Relaxed structures from a DFT study of Cl substituting for Ti at the metastable form of the coincidence interface of C54 TiSi2(001) with N-terminated wurtzite AlN(000-1)

They can include metastable forms and reference structures, such as a clean host or a free molecule. Learned potentials proposed many of the starting structures, and made any amorphous part.

A periodic cell (Al36ClN36Si54Ti26), relaxed in r2SCAN with the first 30 atoms held:
153
Lattice="9.5153 0 0 4.7153 8.2648 0 0.8578 1.5843 25.1035" pbc="T T T"
N 3.264 2.288 20.747
N 4.846 5.055 20.742
N 11.171 5.067 20.727
N 8.016 5.071 20.821
N 9.573 7.799 20.839
N 6.41 7.801 20.876
N 6.425 2.31 20.958
N 9.617 2.317 20.951
N 12.746 7.788 20.97
Al 4.761 3.267 21.393
Al 11.278 3.281 21.377
Al 6.401 5.943 21.395
Al 12.765 5.861 21.38
Al 9.617 5.959 21.353
Al 7.999 8.756 21.404
Al 8.016 3.275 21.486
Al 11.121 8.715 21.503
Al 14.354 8.726 21.539
Si 3.304 4.128 23.579
Ti 5.778 2.685 23.942
Si 5.774 5.519 23.864
Si 10.285 5.495 23.869
Si 7.996 9.505 23.86
Ti 10.445 2.698 23.997
Si 8.1 3.957 23.974
Ti 8.064 6.863 24.004
Ti 12.829 6.898 23.989
Si 5.597 8.288 24.005
Si 10.604 8.311 23.977
Si 12.884 9.576 24.112
Ti 10.813 3.195 0.849
Si 3.612 1.806 0.897
Ti 8.395 7.325 0.947
Si 1.366 0.462 0.96
Si 6.069 0.458 1.008
Si 8.416 1.802 1.011
Ti 6.046 3.201 0.964
Si 3.705 4.595 0.96
Si 8.465 4.593 0.97
Si 5.98 5.933 0.993
Si 10.762 5.934 0.999
Ti 13.169 7.325 1.102
Si 3.715 0.482 3.071
Si 1.249 1.825 3.064
Si 6.008 1.812 3.131
Ti 3.667 3.182 3.082
Ti 8.408 3.215 3.116
Si 6.067 4.589 3.123
Si 10.823 4.557 3.069
Si 8.36 5.947 3.098
Ti 6.007 7.342 3.108
Ti 10.779 7.325 3.121
Si 8.444 0.485 3.156
Si 3.611 5.896 3.152
Ti 2.487 1.143 5.211
Si 9.632 2.507 5.209
Si 2.449 3.874 5.187
Ti 9.594 5.266 5.21
Si 7.234 6.678 5.229
Si 11.995 6.692 5.234
Si 4.795 8.025 5.23
Si 9.536 8.016 5.221
Ti 7.232 1.159 5.282
Si 4.88 2.548 5.255
Si 7.188 3.869 5.261
Ti 4.838 5.258 5.265
Si 2.546 2.566 7.308
Si 9.588 3.858 7.298
Ti 11.998 5.272 7.283
Si 4.788 6.717 7.336
Si 9.613 6.664 7.336
Ti 4.856 1.087 7.391
Ti 9.631 1.142 7.364
Ti 7.207 5.332 7.362
Si 7.141 8.01 7.364
Si 11.935 8.034 7.448
Si 7.119 2.602 7.477
Si 4.926 3.855 7.47
Si 3.499 1.758 9.381
Si 8.365 1.822 9.382
Si 3.631 4.645 9.407
Si 8.666 4.698 9.361
Si 10.86 5.927 9.378
Ti 10.778 3.176 9.451
Si 5.897 6.306 9.459
Ti 8.265 7.269 9.6
Si 10.651 8.438 9.646
Ti 13.098 7.361 9.703
Si 6 8.715 9.7
Cl 6.185 3.878 10.908
Ti 4.04 3.122 11.391
Ti 9.669 5.691 11.534
Si 7.038 0.814 11.601
Ti 8.308 3.204 11.559
Si 7.142 5.928 11.647
Si 9.405 0.824 11.662
Si 12.444 5.557 11.728
Si 7.994 8.914 11.658
Si 11.099 3.572 11.915
N 6.454 5.968 13.346
N 11.232 8.721 13.386
N 4.8 3.168 13.486
N 12.791 5.959 13.519
N 8.007 8.672 13.498
N 14.383 8.702 13.457
N 8.043 3.198 13.592
N 9.64 6.007 13.605
N 11.174 3.199 13.682
Al 6.42 2.303 14
Al 4.858 4.997 13.963
Al 8.071 5.038 14.015
Al 6.421 7.767 14.016
Al 9.64 7.811 14.017
Al 12.785 7.783 14.017
Al 3.276 2.258 14.077
Al 9.586 2.259 14.112
Al 11.183 5.084 14.118
N 6.443 2.275 15.918
N 4.868 5.048 15.889
N 8.01 5.048 15.931
N 6.409 7.787 15.909
N 9.616 7.836 15.925
N 12.77 7.811 15.915
N 3.266 2.269 15.968
N 9.606 2.259 15.988
N 11.203 5.05 15.997
Al 4.868 3.201 16.458
Al 8.015 3.204 16.492
Al 11.19 3.196 16.495
Al 6.436 5.961 16.485
Al 9.595 5.987 16.461
Al 12.798 5.979 16.476
Al 8.004 8.703 16.489
Al 11.19 8.734 16.518
Al 14.343 8.706 16.536
N 4.872 3.208 18.36
N 8.023 3.208 18.416
N 11.184 3.204 18.382
N 6.434 5.979 18.371
N 9.588 5.986 18.355
N 12.787 5.993 18.367
N 7.994 8.704 18.378
N 11.188 8.731 18.431
N 14.339 8.719 18.441
Al 3.272 2.288 18.883
Al 4.852 5.05 18.886
Al 8.018 5.058 18.924
Al 11.184 5.059 18.857
Al 9.585 7.803 18.941
Al 6.44 2.303 18.998
Al 9.615 2.298 18.998
Al 6.417 7.798 18.976
Al 12.763 7.797 19.02

A periodic cell (Al36ClN36Si54Ti26), relaxed in r2SCAN with the first 30 atoms held:
153
Lattice="9.5153 0 0 4.7153 8.2648 0 0.8578 1.5843 25.1035" pbc="T T T"
N 3.264 2.288 20.747
N 4.846 5.055 20.742
N 11.171 5.067 20.727
N 8.016 5.071 20.821
N 9.573 7.799 20.839
N 6.41 7.801 20.876
N 6.425 2.31 20.958
N 9.617 2.317 20.951
N 12.746 7.788 20.97
Al 4.761 3.267 21.393
Al 11.278 3.281 21.377
Al 6.401 5.943 21.395
Al 12.765 5.861 21.38
Al 9.617 5.959 21.353
Al 7.999 8.756 21.404
Al 8.016 3.275 21.486
Al 11.121 8.715 21.503
Al 14.354 8.726 21.539
Si 3.304 4.128 23.579
Ti 5.778 2.685 23.942
Si 5.774 5.519 23.864
Si 10.285 5.495 23.869
Si 7.996 9.505 23.86
Ti 10.445 2.698 23.997
Si 8.1 3.957 23.974
Ti 8.064 6.863 24.004
Ti 12.829 6.898 23.989
Si 5.597 8.288 24.005
Si 10.604 8.311 23.977
Si 12.884 9.576 24.112
Si 3.643 1.824 0.908
Ti 10.843 3.214 0.853
Si 1.396 0.487 0.961
Si 6.093 0.477 1.004
Si 8.445 1.825 1.016
Ti 6.076 3.227 0.962
Si 3.735 4.612 0.954
Si 8.497 4.615 0.97
Si 6.016 5.963 0.997
Si 10.791 5.954 1.006
Ti 8.423 7.347 0.953
Ti 13.2 7.348 1.104
Si 3.791 0.506 3.084
Si 1.325 1.846 3.083
Si 6.09 1.839 3.113
Ti 3.745 3.21 3.089
Ti 8.491 3.236 3.126
Si 6.144 4.615 3.116
Si 10.907 4.58 3.078
Si 8.434 5.973 3.115
Ti 10.861 7.35 3.119
Ti 6.086 7.366 3.112
Si 8.54 0.507 3.158
Si 3.701 5.919 3.151
Ti 2.576 1.164 5.237
Si 4.965 2.567 5.226
Si 9.733 2.557 5.242
Si 2.545 3.914 5.205
Si 7.305 3.935 5.246
Ti 9.696 5.314 5.218
Si 12.086 6.697 5.223
Si 9.621 8.019 5.237
Ti 7.324 1.184 5.25
Ti 4.949 5.315 5.274
Si 7.351 6.738 5.256
Si 4.909 8.051 5.266
Ti 5.012 1.174 7.337
Si 2.61 2.584 7.32
Si 9.726 3.975 7.337
Ti 12.114 5.309 7.317
Si 12.15 8.017 7.332
Ti 9.849 1.17 7.409
Si 7.359 2.566 7.369
Si 4.952 3.916 7.395
Ti 7.284 5.324 7.378
Si 9.668 6.741 7.429
Si 4.993 6.76 7.404
Si 7.397 8.009 7.497
Si 3.774 2.049 9.345
Si 8.535 1.883 9.388
Ti 10.885 3.278 9.436
Si 8.51 4.547 9.404
Si 11.004 5.968 9.421
Si 10.968 8.61 9.35
Si 3.891 4.745 9.492
Ti 6.163 3.161 9.577
Si 6.132 6.192 9.582
Ti 13.207 7.44 9.662
Si 6.091 8.632 9.807
Cl 9.009 7.648 10.934
Si 6.924 1.001 11.541
Ti 4.172 3.224 11.493
Ti 9.667 5.538 11.54
Si 2.912 1.068 11.636
Ti 8.324 3.209 11.558
Si 6.791 5.213 11.608
Si 9.303 0.804 11.672
Si 12.367 5.534 11.728
Si 11.183 3.417 11.97
N 11.124 8.759 13.307
N 6.366 5.867 13.351
N 7.846 8.731 13.414
N 4.752 3.192 13.53
N 12.709 5.954 13.524
N 14.278 8.666 13.451
N 7.996 3.163 13.634
N 9.559 5.969 13.571
N 11.1 3.207 13.755
Al 9.518 7.82 13.91
Al 6.369 2.317 14.011
Al 4.783 5.01 14.019
Al 7.993 5 14.021
Al 6.335 7.712 13.953
Al 12.672 7.787 13.992
Al 9.524 2.232 14.128
Al 3.21 2.279 14.108
Al 11.107 5.083 14.139
N 6.387 2.27 15.927
N 4.801 5.046 15.928
N 7.96 5.04 15.94
N 6.352 7.768 15.874
N 9.543 7.835 15.855
N 12.694 7.81 15.898
N 9.559 2.24 16.006
N 3.221 2.264 15.987
N 11.144 5.055 16.012
Al 9.536 5.994 16.45
Al 4.821 3.196 16.475
Al 7.97 3.192 16.491
Al 11.138 3.192 16.496
Al 6.388 5.956 16.483
Al 12.737 5.984 16.485
Al 7.944 8.69 16.47
Al 11.119 8.726 16.5
Al 14.29 8.687 16.522
N 4.844 3.205 18.371
N 7.994 3.203 18.419
N 11.155 3.203 18.386
N 6.406 5.978 18.371
N 9.557 5.991 18.35
N 12.754 5.995 18.373
N 7.962 8.696 18.366
N 11.15 8.725 18.421
N 14.308 8.708 18.435
Al 3.245 2.283 18.879
Al 4.825 5.051 18.884
Al 7.992 5.056 18.919
Al 11.154 5.06 18.854
Al 9.554 7.802 18.942
Al 6.414 2.298 18.994
Al 9.59 2.292 18.992
Al 6.39 7.794 18.974
Al 12.732 7.797 19.016

A periodic cell (Al36ClN36Si54Ti26), relaxed in r2SCAN with the first 30 atoms held:
153
Lattice="9.5153 0 0 4.7153 8.2648 0 0.8578 1.5843 25.1035" pbc="T T T"
N 3.264 2.288 20.747
N 4.846 5.055 20.742
N 11.171 5.067 20.727
N 8.016 5.071 20.821
N 9.573 7.799 20.839
N 6.41 7.801 20.876
N 6.425 2.31 20.958
N 9.617 2.317 20.951
N 12.746 7.788 20.97
Al 4.761 3.267 21.393
Al 11.278 3.281 21.377
Al 6.401 5.943 21.395
Al 12.765 5.861 21.38
Al 9.617 5.959 21.353
Al 7.999 8.756 21.404
Al 8.016 3.275 21.486
Al 11.121 8.715 21.503
Al 14.354 8.726 21.539
Si 3.304 4.128 23.579
Ti 5.778 2.685 23.942
Si 5.774 5.519 23.864
Si 10.285 5.495 23.869
Si 7.996 9.505 23.86
Ti 10.445 2.698 23.997
Si 8.1 3.957 23.974
Ti 8.064 6.863 24.004
Ti 12.829 6.898 23.989
Si 5.597 8.288 24.005
Si 10.604 8.311 23.977
Si 12.884 9.576 24.112
Ti 10.812 3.172 0.849
Si 3.614 1.783 0.9
Ti 8.391 7.302 0.948
Si 1.363 0.441 0.957
Si 6.067 0.431 1.008
Si 8.413 1.772 1.008
Ti 6.044 3.178 0.966
Si 3.704 4.577 0.955
Si 8.462 4.571 0.967
Si 5.979 5.915 0.991
Si 10.763 5.913 0.998
Ti 13.167 7.303 1.099
Si 3.728 0.451 3.073
Si 1.264 1.8 3.061
Si 6.037 1.778 3.119
Ti 3.688 3.157 3.078
Ti 8.426 3.184 3.108
Si 10.844 4.525 3.065
Si 6.083 4.565 3.117
Si 8.379 5.918 3.098
Ti 6.028 7.314 3.104
Ti 10.796 7.292 3.122
Si 8.473 0.451 3.162
Si 3.628 5.875 3.155
Ti 2.481 1.091 5.205
Si 4.877 2.474 5.219
Si 9.646 2.472 5.209
Si 2.467 3.828 5.189
Si 7.213 3.827 5.232
Ti 9.614 5.221 5.203
Si 7.244 6.634 5.223
Si 4.798 7.945 5.245
Si 9.555 7.971 5.219
Ti 7.245 1.083 5.275
Ti 4.864 5.234 5.263
Si 12.018 6.636 5.252
Ti 4.904 1.069 7.349
Ti 9.667 1.109 7.347
Si 2.557 2.484 7.314
Si 4.919 3.799 7.346
Si 9.582 3.848 7.343
Ti 7.226 5.242 7.335
Ti 11.99 5.189 7.305
Si 9.583 6.634 7.305
Si 7.276 2.467 7.374
Si 7.14 7.952 7.359
Si 4.756 6.66 7.474
Si 12.078 7.909 7.514
Si 10.776 5.988 9.341
Si 8.596 1.939 9.449
Ti 10.907 3.303 9.422
Si 3.834 4.531 9.384
Si 3.621 1.801 9.452
Si 8.512 4.616 9.451
Si 6.045 5.911 9.452
Ti 8.294 7.273 9.549
Si 10.709 8.481 9.478
Ti 6.146 3.112 9.567
Si 6.155 8.817 9.587
Cl 13.235 7.33 10.996
Ti 4.175 3.221 11.488
Ti 8.332 3.223 11.549
Ti 9.677 5.688 11.548
Si 9.772 1.145 11.639
Si 5.97 1.161 11.637
Si 7.04 5.53 11.594
Si 8.339 8.908 11.701
Si 12.351 5.439 11.78
Si 11.026 3.355 11.993
N 6.421 5.961 13.34
N 11.156 8.825 13.346
N 14.393 8.767 13.402
N 12.719 5.978 13.54
N 8.001 8.727 13.512
N 4.782 3.25 13.565
N 8.02 3.208 13.624
N 9.602 6.023 13.603
N 11.157 3.225 13.792
Al 12.755 7.856 13.905
Al 8.029 5.049 14.028
Al 4.821 5.068 14
Al 6.413 7.784 13.965
Al 9.61 7.832 14.042
Al 3.261 2.303 14.124
Al 9.555 2.289 14.143
Al 6.405 2.383 14.051
Al 11.14 5.103 14.158
N 4.842 5.089 15.922
N 7.991 5.071 15.948
N 6.396 7.81 15.885
N 9.601 7.852 15.94
N 12.743 7.855 15.854
N 3.258 2.29 16.006
N 6.421 2.306 15.952
N 9.581 2.277 16.02
N 11.175 5.079 16.031
Al 4.849 3.237 16.478
Al 8 3.226 16.509
Al 11.171 3.215 16.5
Al 6.419 5.993 16.486
Al 9.572 6.007 16.481
Al 12.772 6.026 16.465
Al 7.984 8.72 16.493
Al 14.323 8.719 16.517
Al 11.179 8.757 16.516
N 4.862 3.227 18.376
N 8.012 3.223 18.431
N 11.175 3.217 18.391
N 6.425 5.997 18.376
N 9.574 6 18.371
N 12.773 6.019 18.364
N 7.982 8.713 18.383
N 11.18 8.743 18.433
N 14.327 8.726 18.435
Al 3.263 2.299 18.88
Al 4.84 5.07 18.881
Al 8.006 5.071 18.926
Al 11.175 5.073 18.852
Al 9.576 7.816 18.941
Al 6.43 2.316 18.996
Al 9.607 2.307 18.991
Al 6.406 7.81 18.975
Al 12.754 7.811 19.021

A periodic cell (Al36ClN36Si54Ti26), relaxed in r2SCAN with the first 30 atoms held:
153
Lattice="9.5153 0 0 4.7153 8.2648 0 0.8578 1.5843 25.1035" pbc="T T T"
N 3.264 2.288 20.747
N 4.846 5.055 20.742
N 11.171 5.067 20.727
N 8.016 5.071 20.821
N 9.573 7.799 20.839
N 6.41 7.801 20.876
N 6.425 2.31 20.958
N 9.617 2.317 20.951
N 12.746 7.788 20.97
Al 4.761 3.267 21.393
Al 11.278 3.281 21.377
Al 6.401 5.943 21.395
Al 12.765 5.861 21.38
Al 9.617 5.959 21.353
Al 7.999 8.756 21.404
Al 8.016 3.275 21.486
Al 11.121 8.715 21.503
Al 14.354 8.726 21.539
Si 3.304 4.128 23.579
Ti 5.778 2.685 23.942
Si 5.774 5.519 23.864
Si 10.285 5.495 23.869
Si 7.996 9.505 23.86
Ti 10.445 2.698 23.997
Si 8.1 3.957 23.974
Ti 8.064 6.863 24.004
Ti 12.829 6.898 23.989
Si 5.597 8.288 24.005
Si 10.604 8.311 23.977
Si 12.884 9.576 24.112
Si 3.586 1.788 0.897
Ti 10.789 3.177 0.855
Si 1.343 0.446 0.97
Si 6.049 0.433 1.016
Si 8.393 1.78 1.013
Ti 6.022 3.18 0.969
Si 3.681 4.573 0.967
Si 8.444 4.574 0.977
Si 5.959 5.918 0.992
Si 10.74 5.92 1.003
Ti 8.373 7.306 0.952
Ti 13.149 7.306 1.108
Si 3.653 0.462 3.085
Si 1.183 1.808 3.071
Si 5.946 1.787 3.13
Ti 3.609 3.161 3.093
Ti 8.347 3.192 3.125
Si 10.762 4.539 3.076
Si 6.002 4.572 3.127
Si 8.299 5.926 3.105
Ti 5.946 7.32 3.117
Ti 10.716 7.304 3.138
Si 8.389 0.462 3.168
Si 3.553 5.874 3.156
Ti 2.389 1.098 5.216
Si 9.556 2.484 5.236
Si 2.361 3.846 5.197
Ti 9.52 5.236 5.217
Si 7.169 6.642 5.242
Si 11.927 6.64 5.25
Si 9.444 7.997 5.249
Ti 7.154 1.115 5.277
Si 4.798 2.496 5.27
Si 7.114 3.854 5.251
Ti 4.768 5.231 5.275
Si 4.712 7.971 5.257
Si 2.39 2.542 7.299
Ti 11.891 5.23 7.329
Si 9.494 6.642 7.337
Ti 9.535 1.098 7.385
Si 7.096 2.514 7.393
Si 4.689 3.817 7.414
Si 9.474 3.872 7.351
Ti 7.069 5.264 7.393
Si 4.735 6.663 7.414
Si 7.042 7.966 7.379
Si 11.838 7.967 7.426
Ti 4.736 1.098 7.453
Si 8.246 1.826 9.389
Si 10.688 5.917 9.373
Si 3.291 1.799 9.458
Ti 10.596 3.097 9.496
Si 3.538 4.535 9.51
Si 8.341 4.602 9.464
Si 5.792 5.945 9.563
Ti 8.217 7.254 9.566
Si 5.87 8.524 9.64
Si 10.628 8.498 9.569
Ti 5.918 3.185 9.654
Ti 12.977 7.321 9.691
Cl 4.525 2.463 11.52
Ti 9.573 5.705 11.534
Si 9.411 0.826 11.576
Si 7.05 0.857 11.558
Ti 8.268 3.227 11.578
Si 6.992 5.535 11.593
Si 8.207 8.34 11.648
Si 12.331 5.75 11.662
Si 11.124 3.668 11.798
N 6.465 5.936 13.365
N 12.83 5.945 13.435
N 8.057 8.688 13.375
N 11.275 8.744 13.355
N 14.425 8.713 13.381
N 11.293 3.196 13.531
N 8.118 3.189 13.607
N 9.657 5.997 13.601
Al 8.077 5.029 14.033
Al 6.451 7.752 13.964
Al 9.708 7.809 14.015
Al 12.833 7.788 13.983
Al 3.367 2.294 14.075
Al 6.538 2.294 14.115
Al 9.685 2.268 14.07
N 4.95 3.213 14.069
Al 4.906 5.037 14.055
Al 11.228 5.066 14.082
N 8.036 5.049 15.944
N 6.456 7.801 15.865
N 9.648 7.845 15.909
N 12.805 7.811 15.883
N 3.244 2.233 15.964
N 6.573 2.23 16.009
N 9.673 2.269 15.95
N 11.24 5.045 15.963
N 4.884 5.155 15.963
Al 4.915 3.212 16.254
Al 9.625 5.984 16.448
Al 8.087 3.201 16.517
Al 11.232 3.192 16.508
Al 6.469 5.99 16.501
Al 12.817 6 16.501
Al 8.027 8.706 16.496
Al 11.239 8.719 16.543
Al 14.385 8.713 16.51
N 4.893 3.211 18.296
N 9.611 5.988 18.345
N 8.064 3.214 18.433
N 11.205 3.212 18.388
N 6.462 5.992 18.384
N 12.789 6.003 18.383
N 8.015 8.7 18.381
N 11.208 8.716 18.448
N 14.359 8.723 18.424
Al 3.312 2.299 18.862
Al 4.868 5.037 18.857
Al 8.038 5.063 18.923
Al 11.198 5.063 18.863
Al 9.602 7.801 18.943
Al 6.446 2.313 18.954
Al 9.64 2.299 19.004
Al 6.435 7.803 18.979
Al 12.781 7.8 19.026

A slab (Al36ClN36Si54Ti26, net moment 5 μB), relaxed in r2SCAN with the first 30 atoms held:
153
Lattice="9.5153 0 0 4.7153 8.2648 0 0 0 36.88" pbc="T T F"
N 11.171 5.067 13.536
N 3.264 2.288 13.556
N 4.846 5.055 13.551
N 8.016 5.071 13.63
N 9.573 7.799 13.648
N 6.41 7.801 13.685
N 6.425 2.31 13.767
N 9.617 2.317 13.761
N 12.746 7.788 13.779
Al 3.284 0.491 14.213
Al 4.761 3.267 14.203
Al 11.278 3.281 14.186
Al 6.401 5.943 14.205
Al 12.765 5.861 14.19
Al 9.617 5.959 14.163
Al 6.406 0.45 14.312
Al 9.639 0.461 14.348
Al 8.016 3.275 14.295
Si 3.304 4.128 16.388
Si 3.281 1.24 16.669
Si 5.774 5.519 16.674
Si 10.285 5.495 16.679
Si 0.882 0.023 16.814
Si 5.889 0.046 16.786
Ti 5.778 2.685 16.751
Ti 10.445 2.698 16.806
Si 8.1 3.957 16.783
Ti 8.064 6.863 16.813
Ti 12.829 6.898 16.798
Si 8.169 1.311 16.921
N 3.279 0.467 6.529
N 8.025 3.222 6.5
N 12.767 5.977 6.546
N 6.453 0.467 6.555
N 9.625 0.472 6.556
N 4.849 3.222 6.576
N 11.194 3.221 6.565
N 6.425 5.976 6.559
N 9.597 5.974 6.577
Al 3.225 2.26 6.865
Al 6.496 2.332 6.88
Al 9.592 2.357 6.859
Al 7.979 5.006 6.864
Al 11.238 5.039 6.869
Al 4.817 5.105 6.87
Al 6.461 7.809 6.862
Al 9.531 7.844 6.882
Al 12.756 7.755 6.882
N 3.282 2.315 8.842
N 6.425 2.283 8.828
N 9.604 2.274 8.834
N 4.851 5.032 8.841
N 8.019 5.063 8.835
N 11.156 5.06 8.845
N 6.374 7.818 8.83
N 9.612 7.805 8.83
N 12.752 7.85 8.829
Al 3.274 0.463 9.231
Al 12.764 5.986 9.218
Al 6.458 0.47 9.345
Al 9.615 0.472 9.348
Al 4.858 3.212 9.316
Al 8.025 3.212 9.264
Al 11.183 3.213 9.251
Al 6.425 5.982 9.272
Al 9.59 5.978 9.312
N 3.276 0.451 11.196
N 4.869 3.21 11.234
N 11.181 3.212 11.205
N 6.431 5.987 11.211
N 9.585 5.987 11.224
N 12.771 5.998 11.188
N 6.461 0.472 11.289
N 9.614 0.469 11.295
N 8.02 3.212 11.253
Al 11.184 5.06 11.629
Al 3.262 2.289 11.653
Al 4.843 5.064 11.65
Al 8.007 5.061 11.694
Al 6.417 7.807 11.733
Al 9.57 7.812 11.714
Al 6.439 2.308 11.765
Al 9.615 2.31 11.755
Al 12.756 7.797 11.775
Si 4.47 3.389 18.816
Ti 11.666 4.775 18.78
Ti 4.54 0.64 18.872
Si 2.23 2.043 18.875
Si 6.929 2.03 18.92
Si 9.269 3.377 18.926
Ti 6.907 4.779 18.888
Si 4.564 6.164 18.872
Si 9.326 6.17 18.887
Si 6.841 7.519 18.907
Si 11.615 7.513 18.917
Ti 9.312 0.638 19.022
Ti 6.935 0.634 21.044
Ti 2.164 0.653 21.035
Si 4.577 2.06 21
Si 2.105 3.399 21
Si 6.882 3.38 21.039
Ti 4.533 4.762 21.014
Ti 9.279 4.787 21.039
Si 11.695 6.14 21.005
Si 6.94 6.169 21.045
Si 9.236 7.521 21.03
Si 9.326 2.059 21.079
Si 4.487 7.471 21.072
Si 5.693 1.323 23.142
Ti 3.342 2.718 23.146
Si 3.303 5.454 23.149
Si 0.949 1.315 23.167
Ti 8.111 2.721 23.186
Si 5.755 4.096 23.154
Si 10.52 4.123 23.161
Si 8.059 5.435 23.175
Ti 5.715 6.832 23.187
Ti 10.462 6.833 23.157
Si 8.105 8.237 23.154
Si 12.872 8.23 23.162
Si 3.327 1.327 25.287
Si 8.132 1.302 25.288
Ti 5.734 2.696 25.283
Ti 10.49 2.721 25.276
Si 3.334 4.124 25.286
Si 5.749 5.421 25.309
Ti 8.088 6.846 25.28
Ti 12.845 6.848 25.291
Si 5.724 8.229 25.323
Si 10.473 8.256 25.256
Si 8.11 4.094 25.368
Si 10.427 5.473 25.351
Si 2.1 1.85 27.376
Si 6.926 1.804 27.372
Si 4.557 3.448 27.354
Si 9.409 3.5 27.408
Si 4.536 6.06 27.353
Si 6.956 7.637 27.403
Si 11.527 7.563 27.413
Ti 9.263 0.578 27.523
Ti 4.564 0.718 27.471
Ti 11.704 4.781 27.524
Si 9.274 6.25 27.51
Ti 6.897 4.733 27.582
Si 8.31 2.491 29.241
Si 3.267 2.597 29.216
Si 12.674 6.798 29.334
Si 5.662 7.022 29.265
Si 5.84 2.548 29.397
Ti 4.596 4.731 29.617
Ti 9.238 4.857 29.62
Si 11.707 4.667 30.183
Cl 8.362 5.896 31.394

A slab (Al36N36Si54Ti27, net moment 3.9 μB), relaxed in r2SCAN with the first 30 atoms held:
153
Lattice="9.5153 0 0 4.7153 8.2648 0 0 0 36.88" pbc="T T F"
N 11.171 5.067 13.536
N 3.264 2.288 13.556
N 4.846 5.055 13.551
N 8.016 5.071 13.63
N 9.573 7.799 13.648
N 6.41 7.801 13.685
N 6.425 2.31 13.767
N 9.617 2.317 13.761
N 12.746 7.788 13.779
Al 3.284 0.491 14.213
Al 4.761 3.267 14.203
Al 11.278 3.281 14.186
Al 6.401 5.943 14.205
Al 12.765 5.861 14.19
Al 9.617 5.959 14.163
Al 6.406 0.45 14.312
Al 9.639 0.461 14.348
Al 8.016 3.275 14.295
Si 3.304 4.128 16.388
Si 3.281 1.24 16.669
Si 5.774 5.519 16.674
Si 10.285 5.495 16.679
Si 0.882 0.023 16.814
Si 5.889 0.046 16.786
Ti 5.778 2.685 16.751
Ti 10.445 2.698 16.806
Si 8.1 3.957 16.783
Ti 8.064 6.863 16.813
Ti 12.829 6.898 16.798
Si 8.169 1.311 16.921
N 3.279 0.467 6.528
N 8.025 3.222 6.499
N 12.767 5.977 6.545
N 6.453 0.467 6.554
N 9.624 0.472 6.556
N 4.849 3.221 6.575
N 11.195 3.221 6.565
N 6.425 5.976 6.559
N 9.597 5.974 6.577
Al 3.224 2.26 6.864
Al 6.496 2.332 6.88
Al 9.592 2.358 6.858
Al 7.982 5.005 6.865
Al 11.238 5.038 6.868
Al 4.814 5.103 6.871
Al 6.461 7.812 6.863
Al 9.531 7.845 6.881
Al 12.756 7.754 6.882
N 3.282 2.315 8.842
N 6.425 2.283 8.828
N 9.603 2.273 8.834
N 4.852 5.033 8.84
N 8.018 5.064 8.834
N 11.156 5.061 8.845
N 6.374 7.816 8.829
N 9.612 7.805 8.83
N 12.752 7.849 8.829
Al 3.274 0.463 9.231
Al 11.183 3.213 9.248
Al 12.764 5.986 9.218
Al 6.458 0.47 9.344
Al 9.615 0.472 9.348
Al 4.858 3.211 9.316
Al 8.025 3.211 9.264
Al 6.425 5.982 9.276
Al 9.59 5.979 9.311
N 3.276 0.451 11.196
N 4.869 3.21 11.233
N 11.181 3.212 11.204
N 6.431 5.987 11.213
N 9.584 5.987 11.223
N 12.771 5.998 11.188
N 6.461 0.472 11.289
N 9.614 0.469 11.295
N 8.02 3.212 11.253
Al 11.184 5.06 11.628
Al 3.262 2.29 11.652
Al 4.842 5.064 11.651
Al 8.007 5.061 11.695
Al 6.417 7.808 11.734
Al 9.57 7.811 11.715
Al 6.439 2.308 11.765
Al 9.616 2.31 11.754
Al 12.756 7.797 11.775
Si 4.468 3.39 18.812
Ti 11.665 4.774 18.78
Ti 4.54 0.64 18.87
Si 2.23 2.044 18.877
Si 6.929 2.03 18.92
Si 9.268 3.376 18.928
Ti 6.907 4.779 18.888
Si 4.564 6.166 18.871
Si 9.325 6.168 18.887
Si 6.841 7.519 18.907
Si 11.616 7.513 18.917
Ti 9.311 0.64 19.024
Ti 6.934 0.634 21.043
Ti 2.161 0.653 21.034
Si 4.574 2.06 20.999
Si 2.102 3.399 21.004
Si 6.883 3.383 21.043
Ti 4.532 4.763 21.01
Ti 9.278 4.788 21.043
Si 11.7 6.136 21.002
Si 6.938 6.169 21.045
Si 9.237 7.526 21.027
Si 9.325 2.057 21.085
Si 4.482 7.474 21.075
Si 5.693 1.334 23.132
Ti 3.344 2.724 23.148
Ti 10.466 6.826 23.141
Si 0.956 1.319 23.176
Ti 8.109 2.724 23.195
Si 5.749 4.098 23.154
Si 10.519 4.124 23.177
Si 3.3 5.443 23.154
Si 8.055 5.439 23.181
Ti 5.708 6.834 23.187
Si 8.107 8.231 23.152
Si 12.868 8.241 23.169
Si 10.471 8.239 25.213
Si 3.315 1.327 25.25
Si 8.095 1.325 25.335
Ti 5.734 2.697 25.297
Ti 10.49 2.706 25.29
Si 3.336 4.112 25.319
Si 5.733 5.42 25.284
Ti 8.08 6.847 25.311
Ti 12.843 6.848 25.285
Si 5.696 8.227 25.327
Si 8.136 4.099 25.368
Si 10.42 5.48 25.367
Ti 4.542 0.614 27.328
Si 4.533 6.029 27.328
Si 11.587 7.684 27.314
Si 2.209 1.964 27.441
Si 4.489 3.288 27.41
Si 9.332 3.351 27.425
Si 6.907 7.723 27.401
Ti 9.291 0.611 27.534
Si 6.897 1.98 27.538
Ti 6.861 4.83 27.525
Ti 11.68 4.901 27.557
Si 9.199 6.179 27.575
Si 5.77 6.898 29.277
Si 12.885 6.995 29.311
Si 4.783 2.022 29.479
Si 2.201 3.115 29.545
Ti 4.519 4.613 29.507
Ti 10.359 7.383 29.477
Si 6.977 3.211 29.588
Ti 9.304 4.538 29.556
Si 11.641 5.282 30.374
